Relaxed surfaces of Pd2Li3Be13 (P-6m2)

Miller indices refer to the conventional cell with roughly a = 4.3 Å, c = 10.8 Å. A slab's termination, or an adsorbate's site, needn't be the most stable one. Unless it was free, the lattice is the bulk crystal's, which may come from another functional.

A (0001) slab (13 Be, 3 Li and 2 Pd atoms), relaxed in r2SCAN with the first 6 atoms held:
18
Lattice="4.321 0 0 -2.1605 3.7421 0 0 0 23.5843" pbc="T T F"
Be 2.16 0 10.691
Be -1.08 1.871 10.691
Be 1.08 1.871 10.691
Li 0 0 12.487
Be 2.16 1.247 12.487
Be 0 2.495 12.487
Be 1.058 0.611 7.248
Be 3.263 0.611 7.248
Be 2.16 2.521 7.248
Li 0 2.495 8.531
Be 2.16 1.247 8.955
Pd 0 0 9.388
Be -1.064 1.88 14.266
Be 1.064 1.88 14.266
Be 0 3.724 14.266
Pd 0 0 15.424
Be 2.16 1.247 15.914
Li 0 2.495 16.557

A (10-10) slab (39 Be, 9 Li and 6 Pd atoms), relaxed in r2SCAN with the first 18 atoms held:
54
Lattice="4.321 0 0 0 10.6946 0 0 0 24.2716" pbc="T T F"
Be 0 0 10.895
Li 0 3.957 10.895
Be 2.16 5.347 10.882
Li 0 6.738 10.895
Be 1.08 1.796 11.519
Be 3.241 1.796 11.519
Be 1.08 8.898 11.519
Be 3.241 8.898 11.519
Be 2.16 0 12.142
Be 2.16 3.56 12.142
Be 2.16 7.135 12.142
Be 1.069 5.347 12.772
Be 3.252 5.347 12.772
Li 0 0 13.39
Be 2.16 1.796 13.389
Pd 0 3.21 13.39
Pd 0 7.484 13.39
Be 2.16 8.898 13.389
Li 2.16 3.846 6.92
Li 2.16 6.849 6.92
Be 0 5.347 7.239
Be 2.16 0 7.361
Be 1.114 1.77 7.922
Be 3.207 1.77 7.922
Be 1.114 8.925 7.922
Be 3.207 8.925 7.922
Be 0 0 8.2
Be 0 3.557 8.45
Be 0 7.138 8.45
Be 1.109 5.347 9.005
Be 3.212 5.347 9.005
Pd 2.16 3.218 9.616
Pd 2.16 7.476 9.616
Li 2.16 0 9.72
Be 0 1.819 9.686
Be 0 8.876 9.686
Be 2.16 0 14.636
Li 2.16 3.977 14.604
Be 0 5.347 14.639
Li 2.16 6.718 14.604
Be 1.091 1.795 15.25
Be 3.23 1.795 15.25
Be 1.091 8.9 15.25
Be 3.23 8.9 15.25
Be 0 0 15.896
Be 0 3.601 15.881
Be 0 7.093 15.881
Be 1.097 5.347 16.624
Be 3.224 5.347 16.624
Pd 2.16 3.161 16.939
Pd 2.16 7.533 16.939
Be 0 1.872 17.072
Be 0 8.823 17.072
Li 2.16 0 17.196

A (10-11) slab (39 Be, 9 Li and 6 Pd atoms), relaxed in r2SCAN with the first 23 atoms held:
54
Lattice="4.321 0 0 2.1605 11.3304 0 0 0 24.7485" pbc="T T F"
Be 4.321 4.639 10.073
Be 2.16 8.399 10.08
Li 2.16 5.948 10.544
Be 4.321 2.536 10.672
Li 4.321 10.094 10.674
Be 4.321 0.46 11.267
Pd 2.16 1.794 11.734
Be 3.241 7.781 11.847
Be 5.401 7.781 11.847
Be 1.091 4.015 11.857
Be 3.23 4.015 11.857
Be 4.321 5.911 11.853
Be 2.16 9.682 11.851
Be 4.321 9.271 13.029
Be 3.241 11.172 13.033
Be 5.401 11.172 13.033
Pd 2.16 5.828 13.146
Li 4.321 2.087 13.158
Be 2.16 3.404 13.605
Be 4.321 7.163 13.613
Li 4.321 4.712 14.076
Be 2.16 1.3 14.204
Li 2.16 8.859 14.206
Li 4.321 0.387 7.198
Be 2.16 3.737 7.352
Be 2.16 1.755 7.871
Pd 4.321 3.079 8.243
Be 1.079 5.269 8.298
Be 3.242 5.269 8.298
Be 2.16 7.079 8.462
Be 3.289 9.018 8.459
Be 5.353 9.018 8.459
Be 4.321 10.897 8.457
Be 2.16 10.538 9.403
Be 1.062 1.09 9.512
Be 3.259 1.09 9.512
Pd 4.321 7.077 9.522
Li 2.16 3.347 9.715
Be 4.321 10.591 14.756
Pd 4.321 0.54 15.315
Be 2.16 4.639 15.339
Be 1.098 2.77 15.378
Be 3.223 2.77 15.378
Be 3.251 6.527 15.375
Be 5.391 6.527 15.375
Be 4.321 8.382 15.551
Be 3.174 9.958 16.32
Be 5.468 9.958 16.32
Be 2.16 8.088 16.413
Pd 4.321 4.554 16.547
Li 2.16 0.804 16.777
Be 4.321 2.133 16.986
Be 2.16 5.856 17.001
Li 2.16 3.501 17.766

A (11-20) slab (65 Be, 15 Li and 10 Pd atoms), relaxed in r2SCAN:
90
Lattice="7.4842 0 0 0 10.6946 0 0 0 25.0826" pbc="T T F"
Li 3.542 1.242 7.051
Be 4.231 5.426 7.256
Be 2.188 8.924 7.462
Li 6.317 3.834 7.936
Li 6.305 6.854 7.98
Be 2.385 5.401 8.135
Pd 3.734 3.47 8.349
Pd 3.701 7.439 8.325
Be 1.407 10.679 8.301
Be 6.239 10.658 8.34
Be 1.417 3.532 8.423
Be 1.336 7.166 8.395
Be 0.119 9.001 8.416
Be 3.715 9.983 8.648
Be 0.089 1.623 8.689
Be 5.476 1.801 9.128
Be 2.132 1.745 9.196
Be 0.636 5.364 9.271
Be 4.454 5.423 9.281
Be 5.608 8.864 9.257
Be 1.938 8.867 9.493
Pd 0.034 3.266 10.316
Be 5.075 3.572 10.344
Be 5.006 10.681 10.305
Be 3.803 1.83 10.446
Be 6.317 5.359 10.406
Li 2.545 6.708 10.447
Be 5.087 7.132 10.411
Pd 0.038 7.495 10.378
Be 2.574 10.686 10.413
Li 2.543 3.99 10.452
Be 3.813 8.864 10.482
Li 0.063 10.472 10.465
Be 5.72 1.765 11.346
Be 1.858 1.806 11.35
Be 0.659 5.367 11.446
Be 4.432 5.338 11.471
Be 5.688 8.896 11.501
Be 1.957 8.884 11.597
Be 1.293 0 12.541
Li 3.842 0 12.541
Be 6.326 0 12.541
Be 0.054 1.799 12.495
Pd 3.808 3.216 12.535
Be 1.264 3.568 12.506
Li 6.297 3.947 12.518
Be 2.573 5.347 12.541
Pd 3.808 7.479 12.547
Li 6.297 6.748 12.565
Be 1.264 7.126 12.577
Be 0.054 8.896 12.587
Be 1.957 1.81 13.486
Be 5.688 1.799 13.582
Be 0.659 5.328 13.637
Be 4.432 5.357 13.612
Be 1.858 8.889 13.732
Be 5.72 8.93 13.736
Li 0.063 0.223 14.617
Be 3.813 1.831 14.601
Li 2.545 3.987 14.635
Li 2.543 6.705 14.631
Be 3.803 8.864 14.636
Be 2.574 0.008 14.67
Pd 0.038 3.199 14.705
Be 5.087 3.563 14.671
Be 6.317 5.335 14.677
Be 5.075 7.123 14.739
Be 5.006 0.014 14.778
Pd 0.034 7.429 14.767
Be 1.938 1.828 15.59
Be 5.608 1.83 15.826
Be 0.636 5.331 15.812
Be 4.454 5.272 15.802
Be 2.132 8.949 15.886
Be 5.476 8.894 15.954
Be 3.715 0.712 16.435
Be 0.089 9.071 16.394
Be 6.239 0.036 16.742
Be 0.119 1.694 16.666
Be 1.336 3.528 16.687
Be 1.417 7.163 16.66
Pd 3.734 7.224 16.734
Be 1.407 0.015 16.782
Pd 3.701 3.256 16.758
Be 2.385 5.293 16.948
Li 6.305 3.84 17.103
Li 6.317 6.861 17.147
Be 2.188 1.771 17.621
Be 4.231 5.268 17.826
Li 3.542 9.452 18.032

A (20-21) slab (78 Be, 18 Li and 12 Pd atoms), relaxed in r2SCAN with the first 48 atoms held:
108
Lattice="4.321 0 0 2.1605 21.714 0 0 0 26.5003" pbc="T T F"
Be 4.321 8.12 11.132
Be 3.241 18.977 11.132
Be 5.401 18.977 11.132
Li 2.16 9.89 11.441
Be 4.321 17.133 11.442
Li 4.321 3.038 11.509
Be 2.16 4.41 11.736
Be 1.08 0.802 11.751
Be 3.241 0.802 11.751
Be 4.321 11.659 11.751
Be 3.23 15.263 11.755
Be 5.412 15.263 11.755
Li 4.321 5.777 11.988
Pd 2.16 13.052 11.995
Be 4.321 20.639 12.056
Be 2.16 2.431 12.669
Be 4.321 9.675 12.67
Pd 2.16 17.262 12.731
Be 1.08 7.798 12.975
Be 3.241 7.798 12.975
Be 4.321 18.655 12.975
Be 2.16 5.953 13.285
Li 2.16 20.424 13.284
Li 4.321 13.573 13.352
Be 2.16 0.48 13.594
Be 1.069 4.084 13.598
Be 3.252 4.084 13.598
Be 3.241 11.337 13.594
Be 5.401 11.337 13.594
Be 2.16 14.944 13.579
Pd 4.321 1.873 13.838
Li 4.321 16.311 13.831
Be 2.16 9.46 13.899
Be 2.16 12.966 14.512
Be 4.321 20.209 14.513
Pd 4.321 6.082 14.574
Be 2.16 7.475 14.818
Be 3.241 18.332 14.818
Be 5.401 18.332 14.818
Li 4.321 9.245 15.127
Be 2.16 16.488 15.128
Li 2.16 2.393 15.195
Be 1.08 0.157 15.437
Be 3.241 0.157 15.437
Be 4.321 3.765 15.422
Be 2.16 11.014 15.437
Be 3.252 14.618 15.441
Be 5.39 14.618 15.441
Be 4.321 21.494 7.318
Be 2.16 14.347 7.356
Be 3.295 19.642 7.639
Be 5.347 19.642 7.639
Be 3.243 15.984 8.025
Be 5.399 15.984 8.025
Be 2.16 17.769 7.966
Be 2.16 21.378 7.966
Be 1.133 1.416 8.235
Be 3.188 1.416 8.235
Be 2.16 12.481 8.197
Pd 4.321 13.815 8.342
Pd 4.321 17.942 8.951
Be 4.321 3.067 9.185
Be 2.16 10.318 9.156
Be 2.16 19.317 9.349
Be 1.134 8.446 9.462
Be 3.187 8.446 9.462
Li 4.321 21.066 9.676
Be 4.321 6.544 9.762
Li 2.16 14.284 9.752
Be 1.072 4.727 9.904
Be 3.249 4.727 9.904
Be 3.254 12.019 9.906
Be 5.388 12.019 9.906
Be 4.321 15.626 9.853
Be 4.321 1.12 9.953
Be 4.321 10.143 10.01
Pd 2.16 2.565 10.056
Li 2.16 16.95 10.184
Pd 2.16 6.71 10.765
Be 4.321 13.628 10.81
Be 2.16 20.843 10.927
Li 2.16 5.116 15.646
Be 2.16 20.001 15.701
Pd 4.321 12.413 15.762
Pd 4.321 16.596 16.328
Be 4.321 1.785 16.381
Be 2.16 8.995 16.422
Be 1.095 7.134 16.649
Be 3.226 7.134 16.649
Be 2.16 18.044 16.593
Be 4.321 5.271 16.967
Li 4.321 19.768 17.043
Be 3.304 10.629 17.107
Be 5.338 10.629 17.107
Li 2.16 12.886 17.169
Be 4.321 14.283 17.156
Be 2.16 21.538 17.203
Be 1.068 3.42 17.294
Be 3.253 3.42 17.294
Pd 2.16 1.268 17.455
Be 4.321 8.821 17.496
Li 2.16 15.783 17.703
Pd 2.16 5.38 18.151
Be 4.321 6.813 18.389
Li 2.16 8.251 18.793
Li 4.321 1.584 19.046
Be 2.16 3.12 18.987
Li 4.321 4.573 19.55

A (10-12) slab (52 Be, 12 Li and 8 Pd atoms), relaxed in r2SCAN with the first 25 atoms held:
72
Lattice="4.321 0 0 0 13.0532 0 0 0 26.5465" pbc="T T F"
Be 1.08 4.072 11.215
Be 3.241 4.072 11.215
Be 0 5.901 11.734
Be 0 8.088 11.742
Be 0 10.248 11.731
Be 0 12.435 11.723
Pd 0 1.841 11.937
Li 2.16 0.514 12.531
Pd 2.16 9.247 12.552
Be 2.16 2.999 12.748
Be 2.16 5.186 12.756
Be 1.08 7.016 13.275
Be 3.241 7.016 13.275
Be 1.091 11.352 13.272
Be 3.23 11.352 13.272
Be 0 0.124 13.781
Li 0 4.471 13.778
Li 0 9.143 14.002
Be 1.08 1.926 14.281
Be 3.241 1.926 14.281
Be 2.16 3.756 14.8
Be 2.16 5.943 14.808
Be 2.16 8.103 14.797
Be 2.16 10.29 14.789
Pd 2.16 12.748 15.003
Be 1.063 2.635 7.284
Be 3.258 2.635 7.284
Li 0 0.186 7.576
Be 0 4.344 7.816
Li 0 9.069 7.838
Be 1.132 6.199 8.358
Be 3.189 6.199 8.358
Be 2.16 1.458 8.609
Pd 2.16 4.072 8.789
Be 2.16 7.985 8.84
Be 2.16 10.263 8.828
Be 2.16 12.302 8.791
Li 0 2.628 9.503
Pd 0 11.366 9.516
Be 0 7.398 9.642
Be 0 5.145 9.737
Be 1.061 0.437 10.176
Be 3.26 0.437 10.176
Be 1.066 9.175 10.239
Be 3.255 9.175 10.239
Be 2.16 2.267 10.68
Li 2.16 6.633 10.809
Li 2.16 11.308 11.015
Li 0 11.42 15.546
Pd 0 7.09 15.599
Be 0 0.851 15.818
Be 0 3.089 15.775
Be 1.077 4.893 16.32
Be 3.244 4.893 16.32
Be 1.077 9.184 16.333
Be 3.244 9.184 16.333
Li 2.16 2.242 16.677
Be 2.16 10.991 16.797
Li 2.16 7.009 17.089
Be 1.073 12.818 17.353
Be 3.248 12.818 17.353
Be 0 3.889 17.824
Be 0 8.136 17.819
Be 0 6.004 17.906
Pd 0 10.601 17.911
Be 0 1.54 17.979
Pd 2.16 4.839 18.5
Be 2.16 1.03 18.749
Be 2.16 11.683 18.716
Li 2.16 9.105 18.926
Be 1.13 2.853 19.17
Be 3.191 2.853 19.17

A (11-23) slab (78 Be, 18 Li and 12 Pd atoms), relaxed in r2SCAN with the first 39 atoms held:
108
Lattice="7.4842 0 0 3.7421 12.5053 0 0 0 25.3805" pbc="T T F"
Be 2.507 1.214 10.843
Be 3.742 5.37 10.835
Be 7.484 9.563 10.85
Li 6.237 2.403 11.563
Pd 3.742 10.772 11.583
Be 0.617 0.648 11.776
Be 4.359 0.66 11.757
Be 1.247 2.743 11.769
Be 1.871 4.81 11.759
Be 5.613 4.81 11.759
Be 2.495 6.906 11.766
Be 4.989 6.906 11.766
Li 7.484 6.906 11.766
Be 5.613 9.003 11.774
Be 9.355 9.003 11.774
Be 8.732 11.07 11.764
Pd 3.742 3.041 11.95
Li 6.237 11.41 11.97
Be 6.25 0.094 12.69
Be 7.484 4.25 12.683
Be 3.742 8.443 12.697
Li 2.495 1.283 13.411
Pd 7.484 9.652 13.43
Be 4.989 1.623 13.617
Be 1.871 3.691 13.607
Be 5.613 3.69 13.607
Li 3.742 5.787 13.614
Be 6.237 5.787 13.614
Be 8.732 5.787 13.614
Be 5.613 7.883 13.621
Be 9.355 7.883 13.621
Be 4.989 9.951 13.611
Be 4.359 12.045 13.605
Be 8.101 12.034 13.623
Pd 7.484 1.921 13.798
Li 9.979 10.291 13.817
Be 3.742 3.131 14.531
Be 7.484 7.323 14.545
Be 6.25 11.479 14.538
Be 3.739 7.461 7.425
Li 6.287 4.703 7.579
Li 2.508 1.173 8.02
Be 9.361 7.016 8.133
Pd 7.412 0.535 8.168
Be 5.045 0.874 8.156
Be 8.14 2.879 8.164
Be 4.238 3.113 8.157
Be 8.925 4.908 8.181
Be 5.585 7.064 8.163
Be 4.869 9.078 8.162
Be 10.078 9.066 8.222
Li 7.477 9.279 8.155
Be 5.636 11.273 8.225
Be 9.351 11.346 8.218
Pd 3.748 5.386 8.398
Be 6.214 2.434 8.92
Be 3.741 10.711 8.943
Be 7.5 6.46 9.05
Pd 7.474 11.884 9.612
Li 2.489 3.504 9.77
Be 0.587 1.797 9.949
Be 4.329 1.804 9.899
Be 5.641 5.907 9.905
Be 6.287 8.029 9.928
Be 8.688 8.034 9.9
Be 5.611 10.108 9.944
Be 9.341 10.123 9.938
Be 5.021 3.883 9.96
Be 1.858 5.945 9.969
Be 4.963 12.217 9.957
Pd 7.495 4.182 10.07
Li 3.747 8.088 10.092
Li 6.2 0.054 10.233
Li 6.219 0.14 15.149
Li 7.485 4.64 15.314
Pd 3.732 8.513 15.278
Be 1.231 0.466 15.429
Be 1.875 2.585 15.434
Be 5.604 2.581 15.439
Be 2.551 4.66 15.442
Be 5.602 6.749 15.438
Be 4.94 4.655 15.471
Be 9.368 6.771 15.465
Be 8.756 8.811 15.457
Be 4.342 10.867 15.472
Be 8.108 10.911 15.458
Li 6.243 9.185 15.639
Pd 3.736 0.8 15.765
Be 3.737 6.206 16.308
Be 7.49 1.991 16.416
Be 10.007 10.258 16.444
Pd 7.432 7.304 17.028
Be 1.911 1.422 17.147
Be 5.612 1.351 17.147
Li 3.74 3.417 17.225
Be 1.13 3.607 17.228
Be 6.338 3.62 17.182
Be 1.84 5.616 17.216
Be 4.964 7.724 17.197
Be 8.8 11.826 17.244
Pd 3.689 12.177 17.235
Be 5.59 5.658 17.272
Be 8.114 9.727 17.279
Be 4.428 9.777 17.345
Li 6.298 11.517 17.435
Li 2.475 7.985 17.829
Be 7.474 5.23 17.959
Be 6.333 8.953 18.098
